Relaxed structures: Hg0.6875Zn0.3125Te/Zn0.125Cd0.875Se0.375Te0.625 on CdTe(110)

Each layer is strained to the substrate's lattice, and an alloy is one quasirandom cell.

Bulk Zn0.125Cd0.875Se0.375Te0.625, strained in its (110) plane (14 Cd, 6 Se, 10 Te and 2 Zn atoms), relaxed in r2SCAN+rVV10:
32
Lattice="9.232 0 0 0 13.056 0 0 0 8.6804" pbc="T T T"
Te 2.272 4.932 1.122
Te 6.959 4.942 1.127
Cd 9.22 6.693 1.089
Te 2.276 11.396 1.113
Se 6.966 11.38 1.115
Cd 4.719 12.845 1.086
Cd 4.624 6.581 1.183
Cd 9.139 12.965 1.19
Te 4.645 1.519 3.327
Cd 2.197 3.06 3.289
Cd 7.033 3.097 3.287
Se 4.658 8.288 3.266
Se 9.197 8.29 3.269
Cd 2.314 9.653 3.322
Cd 6.932 9.829 3.317
Se 9.2 1.492 3.364
Cd 4.623 6.579 5.325
Zn 9.13 13.021 5.341
Te 2.273 4.972 5.393
Te 6.956 4.979 5.389
Cd 9.22 6.687 5.421
Te 2.282 11.609 5.384
Se 6.955 11.61 5.382
Zn 4.724 12.929 5.408
Te 4.647 1.503 7.512
Te 9.199 1.514 7.518
Cd 2.198 9.754 7.516
Cd 7.02 9.938 7.522
Cd 2.309 3.163 7.573
Cd 6.919 3.213 7.576
Te 4.653 8.291 7.581
Se 9.181 8.285 7.579

A superlattice of the two layers (28 Cd, 22 Hg, 12 Se, 52 Te and 14 Zn atoms), relaxed in r2SCAN:
128
Lattice="9.232 0 0 0 13.056 0 0 0 35.1212" pbc="T T T"
Hg 9.204 6.598 0.968
Te 2.29 4.938 1.077
Te 6.935 4.896 1.103
Hg 4.639 6.578 1.106
Hg 4.643 12.965 1.115
Te 6.931 11.306 1.24
Te 2.292 11.398 1.161
Hg 9.203 13.016 1.203
Te 4.604 1.645 3.348
Te 9.119 8.27 3.263
Hg 2.29 3.304 3.409
Hg 6.926 3.272 3.436
Hg 2.321 9.742 3.444
Zn 6.92 9.772 3.418
Te 9.229 1.592 3.527
Te 4.728 8.213 3.462
Te 2.423 5.124 5.59
Te 6.81 5.09 5.611
Hg 9.22 6.607 5.557
Zn 4.639 6.662 5.62
Te 7.03 11.357 5.587
Hg 4.64 12.929 5.562
Zn 9.204 12.978 5.616
Te 2.193 11.458 5.693
Te 9.219 1.563 7.71
Te 4.611 8.347 7.699
Te 4.612 1.628 7.783
Hg 6.928 3.24 7.754
Hg 2.291 3.266 7.751
Te 0 8.398 7.771
Zn 2.305 9.805 7.761
Zn 6.921 9.8 7.768
Te 2.31 11.325 9.924
Te 6.927 4.936 10.01
Te 2.289 4.973 10.019
Hg 4.627 6.619 9.986
Hg 9.206 6.612 9.974
Te 6.913 11.228 10.037
Hg 4.644 12.927 9.996
Hg 9.201 12.952 10.026
Te 4.604 1.604 12.234
Hg 6.925 3.237 12.284
Hg 2.291 3.26 12.291
Te 4.718 8.23 12.349
Te 9.11 8.278 12.26
Hg 2.306 9.754 12.277
Zn 6.912 9.778 12.295
Te 9.227 1.541 12.36
Te 2.421 5.114 14.463
Te 6.805 5.076 14.455
Hg 9.211 6.597 14.548
Zn 4.642 6.668 14.503
Te 7.027 11.364 14.463
Te 2.191 11.452 14.54
Hg 4.637 12.932 14.473
Zn 9.203 12.978 14.484
Te 9.209 1.566 16.58
Hg 2.291 3.27 16.621
Hg 6.925 3.269 16.611
Te 4.628 8.348 16.591
Zn 2.303 9.785 16.605
Te 4.622 1.625 16.694
Te 9.22 8.394 16.748
Zn 6.931 9.854 16.684
Te 2.304 11.319 18.74
Se 6.944 11.284 18.735
Cd 4.728 12.807 18.813
Cd 9.139 12.891 18.846
Te 2.283 4.946 18.923
Te 6.948 4.964 18.892
Cd 4.618 6.618 18.889
Cd 9.23 6.655 19
Se 9.199 1.429 21.036
Cd 2.205 3.003 21.02
Cd 7.036 3.061 20.998
Se 4.659 8.286 20.997
Cd 2.322 9.663 21.032
Cd 6.928 9.825 21.018
Te 4.657 1.473 21.06
Se 9.202 8.313 21.108
Cd 4.629 6.553 23.043
Zn 9.137 13.005 23.043
Te 2.278 4.938 23.119
Te 6.963 4.947 23.112
Te 2.3 11.606 23.097
Se 6.966 11.588 23.098
Zn 4.755 12.918 23.148
Cd 9.226 6.656 23.21
Te 4.656 1.486 25.249
Te 9.204 1.494 25.224
Cd 2.205 9.752 25.232
Cd 7.021 9.913 25.245
Cd 2.316 3.141 25.306
Cd 6.926 3.196 25.311
Te 4.653 8.27 25.297
Se 9.191 8.276 25.338
Te 2.278 4.91 27.535
Te 6.962 4.926 27.542
Cd 9.229 6.669 27.509
Te 2.281 11.38 27.523
Se 6.966 11.367 27.511
Cd 4.72 12.835 27.504
Cd 4.625 6.568 27.585
Cd 9.143 12.95 27.582
Te 4.65 1.504 29.745
Cd 2.2 3.039 29.702
Cd 7.032 3.09 29.711
Se 4.659 8.27 29.673
Se 9.202 8.286 29.664
Cd 2.319 9.65 29.747
Cd 6.931 9.812 29.708
Se 9.199 1.474 29.762
Cd 4.618 6.546 31.723
Zn 9.137 12.997 31.731
Te 2.269 4.948 31.805
Te 6.96 4.962 31.826
Cd 9.227 6.667 31.793
Te 2.293 11.596 31.817
Se 6.959 11.589 31.78
Zn 4.739 12.912 31.821
Te 4.637 1.501 33.903
Te 9.206 1.488 33.913
Se 9.197 8.279 33.925
Cd 7.022 9.879 33.891
Cd 2.302 3.142 33.993
Cd 6.924 3.167 34.004
Te 4.63 8.284 33.96
Cd 2.188 9.769 33.977
